Relaxed structures from a DFT study of COOH adsorbed on Mo(110) precovered with 2.7 CH2CHCH2 per nm²

They can include metastable forms and reference structures, such as a clean host or a free molecule. Learned potentials proposed many of the starting structures, and made any amorphous part.

A slab (C10H16Mo64O2), relaxed in rev-vdW-DF2 with the first 32 atoms held:
92
Lattice="10.9074 0 0 -3.6358 10.2836 0 0 0 22.5" pbc="T T F"
Mo 0 0 6
Mo 2.727 0 6
Mo 5.454 0 6
Mo 8.181 0 6
Mo -0.909 2.571 6
Mo 1.818 2.571 6
Mo 4.545 2.571 6
Mo 7.272 2.571 6
Mo -1.818 5.142 6
Mo 0.909 5.142 6
Mo 3.636 5.142 6
Mo 6.363 5.142 6
Mo -2.727 7.713 6
Mo 0 7.713 6
Mo 2.727 7.713 6
Mo 5.454 7.713 6
Mo 0.909 1.285 8.226
Mo 3.636 1.285 8.226
Mo 6.363 1.285 8.226
Mo 9.089 1.285 8.226
Mo 0 3.856 8.226
Mo 2.727 3.856 8.226
Mo 5.454 3.856 8.226
Mo 8.181 3.856 8.226
Mo -0.909 6.427 8.226
Mo 1.818 6.427 8.226
Mo 4.545 6.427 8.226
Mo 7.272 6.427 8.226
Mo -1.818 8.998 8.226
Mo 0.909 8.998 8.226
Mo 3.636 8.998 8.226
Mo 6.363 8.998 8.226
Mo 7.252 2.536 10.424
Mo 1.812 2.556 10.449
Mo 4.547 2.567 10.442
Mo 3.645 5.125 10.446
Mo 2.733 0.005 10.474
Mo 9.981 2.581 10.466
Mo -1.808 5.146 10.49
Mo 0.907 5.135 10.473
Mo 6.367 5.147 10.476
Mo -2.709 7.701 10.46
Mo -0.012 7.736 10.455
Mo 2.732 7.708 10.453
Mo 5.47 7.717 10.464
Mo -3.632 10.282 10.491
Mo 1.812 10.279 10.48
Mo 4.535 10.272 10.473
Mo 1.831 6.474 12.538
Mo 3.633 1.307 12.639
Mo 0.886 1.359 12.608
Mo 6.323 1.371 12.636
Mo 2.751 3.906 12.633
Mo 5.526 3.869 12.621
Mo 0.961 8.944 12.644
Mo 6.4 8.937 12.599
Mo 3.647 9.023 12.642
Mo 9.075 1.25 12.732
Mo 0.094 3.844 12.655
Mo 8.223 3.837 12.673
Mo -0.941 6.423 12.67
Mo 4.546 6.42 12.7
Mo 7.268 6.44 12.656
Mo -1.789 9.02 12.749
C 9.069 4.849 14.33
C 2.171 0.512 14.38
O -0.498 5.064 14.368
C 3.045 5.569 14.359
C 5.117 9.798 14.374
C 5.526 5.416 14.516
H 3.183 1.005 14.641
C 7.721 1.756 14.575
H 2.92 4.452 14.63
C -0.464 8.536 14.589
H 4.103 9.307 14.633
H 6.706 1.249 14.702
H 5.461 4.289 14.692
H 0.566 9.011 14.721
H 1.368 1.179 14.795
H 2.161 6.112 14.779
C 4.306 6.14 14.841
H 5.919 9.134 14.796
C 8.84 0.887 14.878
C -1.565 9.427 14.891
H 6.437 5.787 15.011
H 7.705 2.721 15.095
H -0.472 7.563 15.096
H 9.608 1.174 15.6
O 8.507 4.999 15.582
H 4.305 6.961 15.563
H -2.345 9.153 15.605
H -1.674 5.238 16.197

A slab (C10H16Mo64O2), relaxed in rev-vdW-DF2 with the first 32 atoms held:
92
Lattice="10.9074 0 0 -3.6358 10.2836 0 0 0 22.5" pbc="T T F"
Mo 0 0 6
Mo 2.727 0 6
Mo 5.454 0 6
Mo 8.181 0 6
Mo -0.909 2.571 6
Mo 1.818 2.571 6
Mo 4.545 2.571 6
Mo 7.272 2.571 6
Mo -1.818 5.142 6
Mo 0.909 5.142 6
Mo 3.636 5.142 6
Mo 6.363 5.142 6
Mo -2.727 7.713 6
Mo 0 7.713 6
Mo 2.727 7.713 6
Mo 5.454 7.713 6
Mo 0.909 1.285 8.226
Mo 3.636 1.285 8.226
Mo 6.363 1.285 8.226
Mo 9.089 1.285 8.226
Mo 0 3.856 8.226
Mo 2.727 3.856 8.226
Mo 5.454 3.856 8.226
Mo 8.181 3.856 8.226
Mo -0.909 6.427 8.226
Mo 1.818 6.427 8.226
Mo 4.545 6.427 8.226
Mo 7.272 6.427 8.226
Mo -1.818 8.998 8.226
Mo 0.909 8.998 8.226
Mo 3.636 8.998 8.226
Mo 6.363 8.998 8.226
Mo -0.916 2.601 10.449
Mo 0.001 7.71 10.447
Mo 5.457 0.005 10.478
Mo 1.827 2.563 10.455
Mo 4.554 2.572 10.461
Mo 7.292 2.555 10.469
Mo -1.812 5.149 10.469
Mo 0.912 5.144 10.479
Mo 3.626 5.131 10.476
Mo 6.364 5.138 10.488
Mo 2.724 7.691 10.455
Mo 5.441 7.717 10.454
Mo 8.176 7.697 10.451
Mo -3.627 10.281 10.457
Mo -0.903 10.266 10.454
Mo 4.551 10.281 10.484
Mo 0.899 1.308 12.567
Mo 6.367 1.318 12.628
Mo 9.17 1.304 12.647
Mo 0.055 3.801 12.634
Mo 5.495 3.773 12.609
Mo 2.739 3.87 12.642
Mo -0.904 6.438 12.64
Mo 1.776 6.514 12.649
Mo 7.233 6.489 12.599
Mo -1.825 9.034 12.63
Mo 0.951 8.981 12.621
Mo 3.672 8.951 12.64
Mo 3.642 1.238 12.726
Mo 8.212 3.927 12.748
Mo 4.528 6.373 12.738
Mo 6.379 8.988 12.655
O 7.64 0.296 14.179
C 5.215 9.9 14.237
C 2.076 0.39 14.365
C 4.209 4.641 14.383
C 8.533 5.642 14.375
C 4.53 0.136 14.581
C 9.521 3.377 14.584
H 3.193 4.157 14.643
H -1.364 6.142 14.638
C 3.215 6.899 14.589
H -1.717 9.557 14.629
H -0.354 3.829 14.737
H 2.19 6.434 14.749
H 0.752 9.297 14.719
H 1.199 0.944 14.787
H 5.01 3.968 14.793
H 7.727 6.314 14.777
C 3.346 0.917 14.871
C 8.424 4.275 14.89
C 4.322 6.011 14.886
H 5.45 0.458 15.084
H 9.493 2.394 15.077
H 3.245 7.88 15.085
O 5.567 9.661 15.542
H 3.361 1.741 15.589
H 7.642 4.006 15.604
H 5.108 6.294 15.591
H 4.87 10.045 16.119

A slab (C10H16Mo64O2), relaxed in rev-vdW-DF2 with the first 32 atoms held:
92
Lattice="10.9074 0 0 -3.6358 10.2836 0 0 0 22.5" pbc="T T F"
Mo 0 0 6
Mo 2.727 0 6
Mo 5.454 0 6
Mo 8.181 0 6
Mo -0.909 2.571 6
Mo 1.818 2.571 6
Mo 4.545 2.571 6
Mo 7.272 2.571 6
Mo -1.818 5.142 6
Mo 0.909 5.142 6
Mo 3.636 5.142 6
Mo 6.363 5.142 6
Mo -2.727 7.713 6
Mo 0 7.713 6
Mo 2.727 7.713 6
Mo 5.454 7.713 6
Mo 0.909 1.285 8.226
Mo 3.636 1.285 8.226
Mo 6.363 1.285 8.226
Mo 9.089 1.285 8.226
Mo 0 3.856 8.226
Mo 2.727 3.856 8.226
Mo 5.454 3.856 8.226
Mo 8.181 3.856 8.226
Mo -0.909 6.427 8.226
Mo 1.818 6.427 8.226
Mo 4.545 6.427 8.226
Mo 7.272 6.427 8.226
Mo -1.818 8.998 8.226
Mo 0.909 8.998 8.226
Mo 3.636 8.998 8.226
Mo 6.363 8.998 8.226
Mo 6.389 5.176 10.419
Mo -0.934 10.273 10.434
Mo 5.448 -0.001 10.466
Mo 8.194 0.003 10.467
Mo 10.89 0.011 10.473
Mo 1.832 2.568 10.466
Mo 4.525 2.57 10.473
Mo 7.261 2.569 10.464
Mo 9.991 2.586 10.48
Mo 0.917 5.124 10.469
Mo 3.632 5.133 10.49
Mo -1.817 5.157 10.465
Mo 0.018 7.709 10.45
Mo 2.742 7.716 10.469
Mo 5.451 7.719 10.453
Mo 8.169 7.733 10.483
Mo 0.86 1.245 12.6
Mo 3.664 1.244 12.643
Mo 6.336 1.285 12.622
Mo 0.06 3.819 12.606
Mo 5.504 3.866 12.648
Mo -0.935 6.393 12.627
Mo 4.56 6.364 12.63
Mo 7.169 6.431 12.633
Mo -1.784 8.96 12.596
Mo 0.828 9.038 12.605
Mo 3.58 8.979 12.619
Mo 8.981 1.282 12.652
Mo 2.673 3.822 12.727
Mo 8.202 3.856 12.729
Mo 1.833 6.424 12.706
Mo 6.352 9.016 12.764
C 4.836 2.605 14.218
O 3.474 2.513 14.362
C -1.192 4.75 14.372
C 2.087 8.115 14.359
C -2.971 9.91 14.367
C 3.101 5.849 14.545
H 0.81 0.748 14.603
C 7.255 4.947 14.56
H -1.082 5.872 14.623
H 3.08 8.601 14.638
C 5.505 10.199 14.631
H 9.328 1.038 14.717
H 7.378 6.076 14.69
H 4.128 6.312 14.719
H -0.296 4.221 14.796
C 1.982 6.733 14.843
H 1.26 8.766 14.762
H -2.08 9.366 14.781
C 8.456 4.198 14.874
C 6.676 9.407 14.912
H 3.065 4.868 15.044
H 6.342 4.624 15.076
H 4.593 9.939 15.176
O 5.511 2.207 15.365
H 1.199 6.445 15.548
H 8.441 3.377 15.594
H 6.664 8.593 15.64
H 4.855 1.756 15.942

A slab (C10H16Mo64O2), relaxed in rev-vdW-DF2 with the first 32 atoms held:
92
Lattice="10.9074 0 0 -3.6358 10.2836 0 0 0 22.5" pbc="T T F"
Mo 0 0 6
Mo 2.727 0 6
Mo 5.454 0 6
Mo 8.181 0 6
Mo -0.909 2.571 6
Mo 1.818 2.571 6
Mo 4.545 2.571 6
Mo 7.272 2.571 6
Mo -1.818 5.142 6
Mo 0.909 5.142 6
Mo 3.636 5.142 6
Mo 6.363 5.142 6
Mo -2.727 7.713 6
Mo 0 7.713 6
Mo 2.727 7.713 6
Mo 5.454 7.713 6
Mo 0.909 1.285 8.226
Mo 3.636 1.285 8.226
Mo 6.363 1.285 8.226
Mo 9.089 1.285 8.226
Mo 0 3.856 8.226
Mo 2.727 3.856 8.226
Mo 5.454 3.856 8.226
Mo 8.181 3.856 8.226
Mo -0.909 6.427 8.226
Mo 1.818 6.427 8.226
Mo 4.545 6.427 8.226
Mo 7.272 6.427 8.226
Mo -1.818 8.998 8.226
Mo 0.909 8.998 8.226
Mo 3.636 8.998 8.226
Mo 6.363 8.998 8.226
Mo 0.906 5.134 10.429
Mo 6.379 5.118 10.437
Mo 4.498 10.274 10.417
Mo 2.737 0.005 10.464
Mo 1.809 2.572 10.466
Mo 4.564 2.558 10.49
Mo 7.297 2.574 10.476
Mo 9.993 2.581 10.477
Mo -1.812 5.13 10.484
Mo 3.629 5.147 10.482
Mo -2.719 7.698 10.452
Mo 0.014 7.712 10.493
Mo 2.735 7.726 10.453
Mo 5.459 7.706 10.459
Mo -3.632 10.279 10.484
Mo 1.805 10.276 10.465
Mo 0.915 1.306 12.632
Mo 3.575 1.335 12.63
Mo 2.747 3.867 12.644
Mo 5.466 3.869 12.617
Mo 4.618 6.395 12.581
Mo 7.321 6.439 12.633
Mo -0.824 6.486 12.618
Mo 0.896 9.034 12.623
Mo 3.628 8.952 12.624
Mo 6.306 9.04 12.585
Mo 6.402 1.245 12.727
Mo 9.108 1.237 12.655
Mo 0.018 3.859 12.654
Mo 8.202 3.929 12.698
Mo 1.826 6.419 12.74
Mo -1.861 9.004 12.738
C 9.89 2.286 14.316
O 9.61 3.613 14.369
C 3.378 7.106 14.398
C 7.54 8.108 14.355
C 4.861 0.772 14.49
C 6.336 2.822 14.521
C 2.015 4.995 14.603
H 4.327 6.495 14.632
H 7.425 6.987 14.624
C -0.911 7.961 14.562
H 3.925 1.419 14.671
H 5.415 3.487 14.677
H -0.987 6.837 14.723
H 2.963 4.389 14.758
H 3.505 8.121 14.845
H 6.628 8.632 14.758
C 6.099 1.433 14.896
C 2.166 6.422 14.88
C -2.126 8.691 14.876
H 7.198 3.268 15.039
H 1.09 10.084 14.994
H 1.167 4.533 15.126
H 0.004 8.316 15.058
H 10.497 0.905 15.457
O -0.513 1.875 15.53
H 6.769 0.945 15.607
H 1.524 6.905 15.621
H -2.142 9.487 15.625

A slab (C10H16Mo64O2), relaxed in rev-vdW-DF2 with the first 32 atoms held:
92
Lattice="10.9074 0 0 -3.6358 10.2836 0 0 0 22.5" pbc="T T F"
Mo 0 0 6
Mo 2.727 0 6
Mo 5.454 0 6
Mo 8.181 0 6
Mo -0.909 2.571 6
Mo 1.818 2.571 6
Mo 4.545 2.571 6
Mo 7.272 2.571 6
Mo -1.818 5.142 6
Mo 0.909 5.142 6
Mo 3.636 5.142 6
Mo 6.363 5.142 6
Mo -2.727 7.713 6
Mo 0 7.713 6
Mo 2.727 7.713 6
Mo 5.454 7.713 6
Mo 0.909 1.285 8.226
Mo 3.636 1.285 8.226
Mo 6.363 1.285 8.226
Mo 9.089 1.285 8.226
Mo 0 3.856 8.226
Mo 2.727 3.856 8.226
Mo 5.454 3.856 8.226
Mo 8.181 3.856 8.226
Mo -0.909 6.427 8.226
Mo 1.818 6.427 8.226
Mo 4.545 6.427 8.226
Mo 7.272 6.427 8.226
Mo -1.818 8.998 8.226
Mo 0.909 8.998 8.226
Mo 3.636 8.998 8.226
Mo 6.363 8.998 8.226
Mo 8.181 0.026 10.434
Mo 0.887 5.104 10.421
Mo -3.626 10.268 10.448
Mo 2.746 0 10.469
Mo 1.805 2.567 10.469
Mo 4.527 2.575 10.487
Mo 7.254 2.583 10.475
Mo 9.975 2.574 10.482
Mo 3.636 5.149 10.462
Mo 6.366 5.126 10.467
Mo 9.082 5.142 10.452
Mo 0.003 7.72 10.488
Mo 2.719 7.735 10.47
Mo 5.454 7.721 10.46
Mo 8.183 7.697 10.467
Mo 1.824 10.273 10.467
Mo 3.689 1.242 12.608
Mo 0.93 1.317 12.624
Mo 6.384 1.344 12.602
Mo 9.136 1.263 12.593
Mo -0.039 3.95 12.635
Mo -0.845 6.434 12.629
Mo 1.829 6.385 12.633
Mo 4.54 6.455 12.602
Mo 7.271 6.483 12.619
Mo 3.68 8.98 12.647
Mo 6.297 9.057 12.598
Mo 5.417 3.968 12.666
Mo -1.81 8.983 12.704
Mo 0.925 9.059 12.727
Mo 2.727 3.839 12.758
Mo 8.162 3.859 12.762
C 2.759 7.42 14.235
C 2.381 2.087 14.371
C 7.848 2.06 14.365
C 7.582 8.182 14.357
O 2.413 8.732 14.359
C -0.851 7.975 14.545
H 1.365 1.594 14.617
H 6.839 1.553 14.607
C 1.334 4.316 14.585
C 6.783 4.264 14.634
H 7.455 7.082 14.634
H 5.782 3.719 14.722
H 0.323 3.793 14.694
H -0.947 6.852 14.716
H 3.181 1.423 14.798
H 8.655 1.396 14.778
C -2.056 8.735 14.842
H 6.693 8.738 14.767
C 7.913 3.415 14.911
C 2.455 3.452 14.9
H 0.061 8.332 15.048
H 1.292 5.278 15.11
H 6.735 5.209 15.181
H 3.54 6.024 15.268
O 3.309 6.965 15.422
H -2.045 9.568 15.55
H 8.678 3.69 15.641
H 3.187 3.704 15.672
